Relaxed structures from a DFT study of interstitial B at the Frank partial of interstitial type in Si (Fd-3m)

They can include metastable forms and reference structures, such as a clean host or a free molecule. Learned potentials proposed many of the starting structures, and made any amorphous part.

The defect in the dipole's cell (BSi624, charge +1), relaxed in r2SCAN:
625
Lattice="20.0514 -20.3168 -0.0005 20.2121 20.3168 -0.0013 0 0 15.3992" pbc="T T T"
Si 25.359 -12.393 0.02
Si 18.655 -9.748 0.025
Si 14.12 -9.151 0.017
Si 20.904 -9.002 0.04
Si 30 4.233 0.001
Si 25.57 6.784 0.038
Si 18.798 9.022 0.035
Si 25.584 9.179 0.003
Si 21.046 9.771 0.017
Si 14.333 12.4 0.016
Si 25.373 -10.05 0.053
Si 27.658 -9.523 0.092
Si 27.651 -7.139 0.101
Si 14.134 -6.761 0.051
Si 20.929 -6.651 0.074
Si 29.913 -6.558 0.102
Si 23.211 -5.964 0.087
Si 16.37 -5.892 0.07
Si 29.927 -4.155 0.139
Si 23.26 -3.586 0.118
Si 16.382 -3.513 0.116
Si 25.558 -2.885 0.135
Si 11.797 -2.809 0.123
Si 18.662 -2.735 0.12
Si 21.046 2.751 0.116
Si 27.953 2.871 0.114
Si 23.327 3.531 0.105
Si 16.453 3.605 0.132
Si 23.335 5.912 0.061
Si 16.496 5.981 0.093
Si 9.777 6.558 0.128
Si 18.775 6.671 0.073
Si 12.041 7.141 0.112
Si 12.037 9.522 0.091
Si 14.32 10.056 0.053
Si 25.636 -0.464 0.214
Si 18.718 -0.364 0.18
Si 20.997 0.379 0.172
Si 14.166 2.895 0.162
Si 9.758 4.162 0.176
Si 27.959 0.351 0.334
Si 14.173 0.474 0.275
Si 11.912 -0.294 0.427
Si 8.294 -1.337 1.478
Si 6.006 -1.136 1.605
Si 33.736 1.173 1.633
Si 35.839 -1.941 1.749
Si 33.734 -1.094 1.678
Si 5.947 1.125 1.663
Si 31.455 1.488 1.745
Si 3.837 1.956 1.748
Si 22.076 18.349 1.738
Si 19.752 -19.145 1.768
Si 6.383 -4.766 1.847
Si 8.501 -3.632 1.847
Si 37.824 1.991 1.762
Si 22.126 16.007 1.84
Si 19.927 19.16 1.755
Si 24.118 -16.062 1.877
Si 17.575 -15.985 1.862
Si 19.767 -15.197 1.871
Si 26.443 -13.253 1.944
Si 13.098 -13.167 1.895
Si 19.761 -12.865 1.909
Si 15.28 -12.207 1.908
Si 21.994 -12.14 1.925
Si 15.28 -9.854 1.939
Si 10.808 -9.558 1.91
Si 10.854 -7.182 1.9
Si 33.327 -4.72 1.893
Si 35.623 -4.241 1.87
Si 31.21 3.773 1.932
Si 6.363 4.738 1.902
Si 33.347 4.833 1.879
Si 28.836 7.243 1.919
Si 22.197 9.031 1.944
Si 28.884 9.616 1.911
Si 24.425 9.887 1.926
Si 17.701 12.16 1.914
Si 24.431 12.245 1.89
Si 19.937 12.884 1.898
Si 26.613 13.225 1.874
Si 13.247 13.267 1.934
Si 19.931 15.216 1.856
Si 28.74 -10.442 2.021
Si 22.014 -9.805 1.962
Si 24.289 -9.18 1.98
Si 17.509 -9.006 1.953
Si 30.997 -7.49 2.017
Si 24.311 -6.816 2.01
Si 17.523 -6.646 1.989
Si 26.592 -6.201 2.03
Si 12.976 -6.023 1.979
Si 19.787 -5.874 2.001
Si 12.965 -3.588 2.039
Si 19.821 -3.511 2.037
Si 22.113 -2.783 2.044
Si 15.226 -2.732 2.047
Si 24.49 2.753 2.033
Si 19.889 3.531 2.037
Si 26.746 3.619 2.026
Si 19.919 5.895 1.999
Si 26.727 6.058 1.971
Si 13.109 6.205 2.04
Si 22.182 6.669 1.982
Si 15.388 6.827 2.015
Si 8.695 7.495 2.037
Si 15.409 9.191 1.979
Si 17.683 9.823 1.956
Si 10.954 10.445 2.016
Si 26.632 -3.791 2.058
Si 28.909 -3.144 2.101
Si 22.169 -0.407 2.083
Si 17.573 0.424 2.11
Si 24.458 0.354 2.113
Si 17.6 2.8 2.058
Si 10.792 3.155 2.135
Si 13.071 3.799 2.078
Si 15.305 -0.338 2.171
Si 28.872 -0.699 2.383
Si 10.871 0.718 2.428
Si 8.819 -0.068 3.342
Si 30.874 0.062 3.431
Si 5.028 -1.928 3.552
Si 32.558 -1.584 3.605
Si 7.143 1.595 3.585
Si 34.684 1.964 3.59
Si 20.76 -18.341 3.698
Si 2.872 -1.16 3.654
Si 36.84 -1.14 3.676
Si 2.844 1.153 3.677
Si 36.828 1.175 3.677
Si 18.924 18.354 3.688
Si 20.837 -15.999 3.791
Si 23.052 -15.263 3.807
Si 16.483 -15.213 3.792
Si 16.439 -12.893 3.828
Si 23.08 -12.949 3.847
Si 18.651 -12.091 3.838
Si 11.956 -10.215 3.835
Si 9.704 -6.532 3.815
Si 5.18 -4.217 3.764
Si 9.723 -4.144 3.797
Si 32.25 -3.87 3.818
Si 7.444 3.879 3.823
Si 34.529 4.251 3.793
Si 29.981 6.6 3.841
Si 32.126 7.741 3.821
Si 27.737 10.261 3.837
Si 21.05 12.111 3.826
Si 27.781 12.624 3.809
Si 23.263 12.918 3.812
Si 16.612 12.96 3.838
Si 23.224 15.24 3.77
Si 16.64 15.274 3.798
Si 18.857 16.012 3.779
Si 25.36 -12.394 3.87
Si 25.373 -10.051 3.903
Si 18.652 -9.751 3.875
Si 27.657 -9.524 3.942
Si 14.118 -9.153 3.866
Si 20.9 -9.006 3.889
Si 14.133 -6.763 3.9
Si 20.922 -6.656 3.923
Si 23.201 -5.97 3.937
Si 16.369 -5.893 3.918
Si 29.956 4.221 3.854
Si 23.332 5.913 3.911
Si 16.497 5.98 3.942
Si 18.776 6.671 3.921
Si 25.564 6.79 3.893
Si 18.799 9.022 3.883
Si 25.581 9.184 3.858
Si 12.038 9.521 3.937
Si 21.048 9.77 3.866
Si 14.32 10.058 3.9
Si 14.333 12.404 3.861
Si 27.654 -7.142 3.951
Si 29.917 -6.561 3.956
Si 29.938 -4.163 3.989
Si 23.244 -3.594 3.969
Si 16.382 -3.514 3.963
Si 25.53 -2.886 3.988
Si 11.797 -2.808 3.974
Si 18.662 -2.735 3.964
Si 18.721 -0.364 4.019
Si 21.003 0.379 4.002
Si 21.044 2.752 3.963
Si 27.905 2.842 3.965
Si 14.167 2.895 4.011
Si 23.323 3.531 3.952
Si 16.455 3.605 3.981
Si 9.757 4.161 4.025
Si 9.777 6.558 3.976
Si 12.041 7.14 3.96
Si 25.531 -0.463 4.088
Si 14.174 0.474 4.123
Si 27.789 0.315 4.214
Si 11.912 -0.294 4.276
Si 8.29 -1.337 5.33
Si 31.398 1.375 5.348
Si 6 -1.136 5.458
Si 33.751 -1.104 5.531
Si 5.944 1.125 5.519
Si 33.684 1.158 5.474
Si 19.749 -19.146 5.62
Si 35.853 -1.946 5.606
Si 3.832 1.954 5.607
Si 37.818 1.988 5.615
Si 22.083 18.348 5.591
Si 19.937 19.16 5.61
Si 24.118 -16.064 5.729
Si 17.568 -15.988 5.71
Si 19.762 -15.2 5.721
Si 13.085 -13.193 5.739
Si 10.854 -7.186 5.749
Si 6.382 -4.766 5.702
Si 33.327 -4.734 5.745
Si 35.622 -4.246 5.721
Si 8.499 -3.632 5.699
Si 31.196 3.668 5.73
Si 33.314 4.799 5.72
Si 24.429 12.247 5.744
Si 19.938 12.883 5.748
Si 26.612 13.225 5.732
Si 19.936 15.214 5.706
Si 22.129 16.006 5.69
Si 26.441 -13.256 5.794
Si 19.756 -12.87 5.759
Si 15.268 -12.222 5.755
Si 21.99 -12.145 5.775
Si 15.273 -9.866 5.787
Si 22.008 -9.81 5.811
Si 10.808 -9.563 5.759
Si 24.284 -9.188 5.829
Si 17.501 -9.014 5.802
Si 17.515 -6.654 5.839
Si 12.976 -6.025 5.828
Si 6.362 4.736 5.752
Si 26.72 6.052 5.824
Si 22.181 6.67 5.834
Si 28.834 7.232 5.773
Si 22.196 9.032 5.796
Si 15.41 9.188 5.826
Si 28.884 9.607 5.763
Si 17.685 9.818 5.806
Si 24.424 9.889 5.781
Si 17.705 12.153 5.765
Si 13.249 13.256 5.787
Si 28.739 -10.449 5.869
Si 31 -7.506 5.863
Si 24.302 -6.825 5.858
Si 26.582 -6.212 5.876
Si 19.776 -5.882 5.85
Si 26.615 -3.805 5.901
Si 12.966 -3.59 5.888
Si 19.806 -3.519 5.886
Si 28.893 -3.163 5.938
Si 22.091 -2.791 5.893
Si 15.228 -2.733 5.896
Si 22.112 -0.414 5.941
Si 24.468 2.748 5.888
Si 17.6 2.8 5.908
Si 19.889 3.531 5.887
Si 26.726 3.612 5.878
Si 13.072 3.799 5.927
Si 19.918 5.896 5.85
Si 13.109 6.205 5.889
Si 15.389 6.825 5.863
Si 8.694 7.49 5.886
Si 10.954 10.434 5.864
Si 15.307 -0.338 6.017
Si 24.37 0.349 5.973
Si 17.575 0.424 5.955
Si 10.792 3.155 5.984
Si 28.814 -0.72 6.205
Si 10.876 0.718 6.277
Si 8.824 -0.068 7.19
Si 30.849 0.078 7.156
Si 5.023 -1.925 7.407
Si 32.525 -1.586 7.431
Si 7.151 1.595 7.433
Si 34.649 1.949 7.425
Si 2.865 -1.159 7.513
Si 36.851 -1.136 7.526
Si 2.827 1.154 7.534
Si 36.803 1.176 7.525
Si 18.933 18.354 7.543
Si 20.738 -18.344 7.561
Si 20.83 -16.002 7.641
Si 16.47 -15.222 7.639
Si 5.176 -4.213 7.617
Si 9.725 -4.146 7.646
Si 34.513 4.238 7.634
Si 23.221 15.243 7.624
Si 16.646 15.27 7.644
Si 18.86 16.011 7.627
Si 23.047 -15.267 7.656
Si 23.075 -12.954 7.697
Si 16.431 -12.901 7.676
Si 25.355 -12.401 7.719
Si 18.643 -12.099 7.687
Si 11.955 -10.224 7.683
Si 18.645 -9.759 7.724
Si 14.116 -9.159 7.715
Si 20.892 -9.015 7.738
Si 14.132 -6.768 7.75
Si 9.706 -6.536 7.665
Si 32.235 -3.875 7.662
Si 7.445 3.88 7.673
Si 29.97 4.163 7.679
Si 29.993 6.559 7.677
Si 25.567 6.787 7.747
Si 32.124 7.728 7.666
Si 18.797 9.023 7.737
Si 25.582 9.181 7.71
Si 21.046 9.771 7.718
Si 14.323 10.049 7.749
Si 27.744 10.248 7.694
Si 21.048 12.112 7.679
Si 14.338 12.39 7.708
Si 27.785 12.614 7.663
Si 23.26 12.921 7.664
Si 16.615 12.956 7.688
Si 25.366 -10.06 7.751
Si 27.652 -9.536 7.789
Si 27.643 -7.158 7.796
Si 20.911 -6.665 7.772
Si 29.911 -6.586 7.797
Si 23.188 -5.985 7.785
Si 16.366 -5.896 7.768
Si 29.922 -4.197 7.817
Si 23.222 -3.61 7.814
Si 16.379 -3.517 7.814
Si 25.503 -2.914 7.83
Si 11.799 -2.809 7.824
Si 18.656 -2.738 7.817
Si 21.039 2.752 7.818
Si 27.895 2.816 7.805
Si 23.319 3.534 7.808
Si 16.455 3.605 7.832
Si 23.332 5.914 7.764
Si 16.496 5.981 7.793
Si 9.777 6.557 7.826
Si 18.775 6.671 7.774
Si 12.042 7.137 7.81
Si 12.039 9.518 7.788
Si 25.466 -0.489 7.916
Si 18.703 -0.365 7.875
Si 20.973 0.38 7.861
Si 14.168 2.895 7.862
Si 9.758 4.161 7.875
Si 27.704 0.278 8.008
Si 14.179 0.474 7.973
Si 11.916 -0.294 8.126
Si 31.381 1.364 9.107
Si 8.295 -1.337 9.178
Si 6.007 -1.135 9.306
Si 33.756 -1.107 9.342
Si 33.662 1.154 9.326
Si 35.858 -1.949 9.449
Si 5.95 1.126 9.364
Si 22.071 18.351 9.45
Si 19.71 -19.145 9.482
Si 6.382 -4.764 9.55
Si 8.501 -3.632 9.548
Si 3.84 1.955 9.451
Si 37.767 1.981 9.483
Si 22.123 16.009 9.543
Si 19.92 19.161 9.475
Si 24.117 -16.063 9.578
Si 17.556 -15.993 9.559
Si 19.752 -15.207 9.569
Si 26.441 -13.256 9.644
Si 13.08 -13.203 9.587
Si 19.747 -12.877 9.609
Si 15.264 -12.228 9.604
Si 21.981 -12.156 9.624
Si 15.271 -9.87 9.637
Si 10.81 -9.572 9.608
Si 10.855 -7.192 9.599
Si 33.337 -4.751 9.571
Si 35.627 -4.248 9.565
Si 31.188 3.643 9.59
Si 6.362 4.736 9.602
Si 33.308 4.786 9.567
Si 28.864 7.188 9.629
Si 22.195 9.032 9.647
Si 28.897 9.577 9.616
Si 24.423 9.889 9.63
Si 17.701 12.159 9.621
Si 24.429 12.247 9.593
Si 19.935 12.886 9.601
Si 13.252 13.243 9.629
Si 26.611 13.227 9.577
Si 19.929 15.217 9.561
Si 28.738 -10.448 9.719
Si 21.995 -9.825 9.661
Si 24.268 -9.21 9.679
Si 17.5 -9.017 9.653
Si 31 -7.508 9.711
Si 24.275 -6.855 9.707
Si 17.514 -6.656 9.689
Si 26.548 -6.261 9.724
Si 12.976 -6.028 9.678
Si 19.776 -5.884 9.702
Si 26.553 -3.876 9.745
Si 12.966 -3.592 9.739
Si 19.805 -3.521 9.738
Si 22.091 -2.793 9.746
Si 15.227 -2.734 9.748
Si 24.475 2.748 9.739
Si 19.887 3.531 9.741
Si 26.745 3.605 9.722
Si 19.918 5.894 9.702
Si 26.732 6.045 9.674
Si 13.109 6.206 9.74
Si 22.18 6.669 9.686
Si 15.389 6.827 9.716
Si 8.694 7.49 9.736
Si 15.409 9.192 9.681
Si 17.683 9.822 9.659
Si 10.954 10.432 9.715
Si 28.814 -3.275 9.755
Si 22.099 -0.415 9.792
Si 17.574 0.424 9.815
Si 24.353 0.352 9.814
Si 17.598 2.8 9.761
Si 10.793 3.155 9.835
Si 13.072 3.799 9.778
Si 28.634 -0.877 9.921
Si 15.306 -0.339 9.873
Si 10.877 0.718 10.126
Si 30.758 -0.296 10.562
Si 8.824 -0.068 11.039
Si 32.561 -1.657 11.245
Si 5.03 -1.925 11.253
Si 7.151 1.596 11.283
Si 34.552 1.953 11.313
Si 20.753 -18.342 11.394
Si 2.875 -1.158 11.359
Si 36.803 -1.13 11.393
Si 2.838 1.155 11.374
Si 36.726 1.182 11.396
Si 18.896 18.362 11.404
Si 20.83 -16 11.489
Si 23.047 -15.265 11.506
Si 16.465 -15.222 11.488
Si 23.076 -12.952 11.546
Si 16.429 -12.901 11.527
Si 18.642 -12.098 11.537
Si 11.958 -10.228 11.533
Si 9.706 -6.536 11.512
Si 5.178 -4.214 11.464
Si 9.725 -4.146 11.495
Si 32.253 -3.928 11.496
Si 7.446 3.88 11.523
Si 34.503 4.249 11.491
Si 30.022 6.518 11.55
Si 32.133 7.723 11.521
Si 27.742 10.25 11.529
Si 21.048 12.112 11.528
Si 27.785 12.615 11.504
Si 23.261 12.921 11.513
Si 16.608 12.967 11.544
Si 23.222 15.242 11.472
Si 16.632 15.284 11.505
Si 18.849 16.018 11.482
Si 25.356 -12.4 11.57
Si 25.368 -10.058 11.603
Si 18.646 -9.757 11.575
Si 27.653 -9.535 11.642
Si 14.118 -9.16 11.566
Si 20.894 -9.014 11.589
Si 27.645 -7.157 11.648
Si 14.133 -6.768 11.6
Si 20.914 -6.663 11.624
Si 29.912 -6.586 11.648
Si 23.192 -5.983 11.636
Si 16.368 -5.895 11.619
Si 30.052 4.105 11.6
Si 23.335 5.911 11.613
Si 16.496 5.981 11.644
Si 18.775 6.671 11.624
Si 25.569 6.785 11.592
Si 18.797 9.022 11.586
Si 25.583 9.179 11.556
Si 12.037 9.521 11.64
Si 21.046 9.771 11.568
Si 14.32 10.059 11.604
Si 14.331 12.405 11.567
Si 29.932 -4.195 11.652
Si 23.227 -3.607 11.669
Si 16.381 -3.516 11.666
Si 25.513 -2.913 11.68
Si 11.798 -2.809 11.673
Si 18.66 -2.736 11.67
Si 18.715 -0.365 11.733
Si 20.993 0.379 11.727
Si 21.044 2.751 11.669
Si 27.928 2.817 11.654
Si 14.167 2.895 11.712
Si 23.325 3.53 11.66
Si 16.454 3.605 11.683
Si 9.758 4.162 11.725
Si 9.777 6.559 11.677
Si 12.041 7.14 11.661
Si 25.444 -0.487 11.758
Si 27.694 0.268 11.805
Si 14.175 0.474 11.825
Si 11.914 -0.294 11.977
Si 30.437 0.583 12.615
Si 8.296 -1.337 13.027
Si 6.008 -1.135 13.155
Si 33.626 -1.037 13.224
Si 5.949 1.126 13.213
Si 33.51 1.233 13.231
Si 19.735 -19.143 13.31
Si 35.752 -1.901 13.309
Si 3.839 1.955 13.299
Si 37.799 1.987 13.3
Si 22.079 18.349 13.291
Si 19.931 19.163 13.311
Si 24.118 -16.062 13.427
Si 17.562 -15.988 13.406
Si 19.757 -15.2 13.418
Si 13.098 -13.167 13.449
Si 10.855 -7.189 13.446
Si 6.383 -4.766 13.397
Si 35.604 -4.215 13.42
Si 8.501 -3.632 13.396
Si 33.337 4.837 13.439
Si 24.43 12.246 13.44
Si 19.936 12.885 13.448
Si 26.612 13.225 13.423
Si 19.93 15.217 13.407
Si 22.125 16.008 13.391
Si 26.442 -13.255 13.494
Si 19.756 -12.868 13.457
Si 15.278 -12.209 13.459
Si 21.991 -12.143 13.474
Si 15.279 -9.857 13.489
Si 22.011 -9.807 13.511
Si 10.81 -9.567 13.454
Si 24.288 -9.183 13.529
Si 17.507 -9.008 13.504
Si 17.52 -6.648 13.54
Si 12.977 -6.026 13.527
Si 33.318 -4.726 13.454
Si 31.288 3.626 13.545
Si 6.362 4.737 13.452
Si 26.734 6.043 13.516
Si 22.181 6.669 13.533
Si 28.852 7.213 13.457
Si 22.196 9.031 13.495
Si 15.408 9.191 13.53
Si 28.891 9.594 13.452
Si 17.683 9.821 13.508
Si 24.424 9.888 13.477
Si 17.702 12.157 13.468
Si 13.244 13.262 13.495
Si 28.738 -10.447 13.572
Si 30.995 -7.5 13.568
Si 24.309 -6.818 13.557
Si 26.592 -6.206 13.574
Si 19.782 -5.878 13.553
Si 26.634 -3.795 13.596
Si 12.966 -3.591 13.588
Si 19.813 -3.515 13.591
Si 28.926 -3.182 13.603
Si 22.103 -2.788 13.601
Si 15.227 -2.733 13.598
B 31.617 1.667 13.643
Si 24.489 2.747 13.588
Si 17.599 2.8 13.61
Si 19.889 3.531 13.59
Si 26.756 3.597 13.575
Si 13.071 3.8 13.628
Si 19.919 5.895 13.551
Si 13.108 6.207 13.59
Si 15.388 6.827 13.565
Si 8.694 7.492 13.587
Si 10.953 10.438 13.568
Si 22.141 -0.413 13.658
Si 15.306 -0.338 13.723
Si 17.574 0.424 13.665
Si 24.417 0.35 13.703
Si 10.792 3.156 13.685
Si 28.861 -0.723 13.756
Si 10.875 0.719 13.977
Si 8.823 -0.068 14.889
Si 5.029 -1.926 15.101
Si 31.124 0.436 15.116
Si 7.15 1.595 15.133
Si 34.678 1.961 15.106
Si 20.751 -18.34 15.24
Si 32.473 -1.539 15.174
Si 2.873 -1.158 15.205
Si 36.82 -1.131 15.218
Si 2.837 1.155 15.222
Si 36.822 1.181 15.228
Si 18.908 18.356 15.232
Si 20.833 -15.998 15.337
Si 16.487 -15.212 15.345
Si 5.178 -4.215 15.312
Si 9.725 -4.146 15.344
Si 34.536 4.251 15.343
Si 23.223 15.241 15.32
Si 16.633 15.285 15.341
Si 18.853 16.014 15.326
Si 23.05 -15.262 15.355
Si 16.442 -12.891 15.378
Si 23.08 -12.948 15.395
Si 18.654 -12.088 15.388
Si 11.956 -10.21 15.386
Si 9.706 -6.536 15.361
Si 32.23 -3.845 15.372
Si 7.445 3.88 15.373
Si 29.992 6.604 15.392
Si 32.131 7.749 15.373
Si 27.742 10.253 15.377
Si 21.049 12.112 15.376
Si 27.784 12.617 15.352
Si 23.262 12.92 15.361
Si 16.609 12.968 15.385
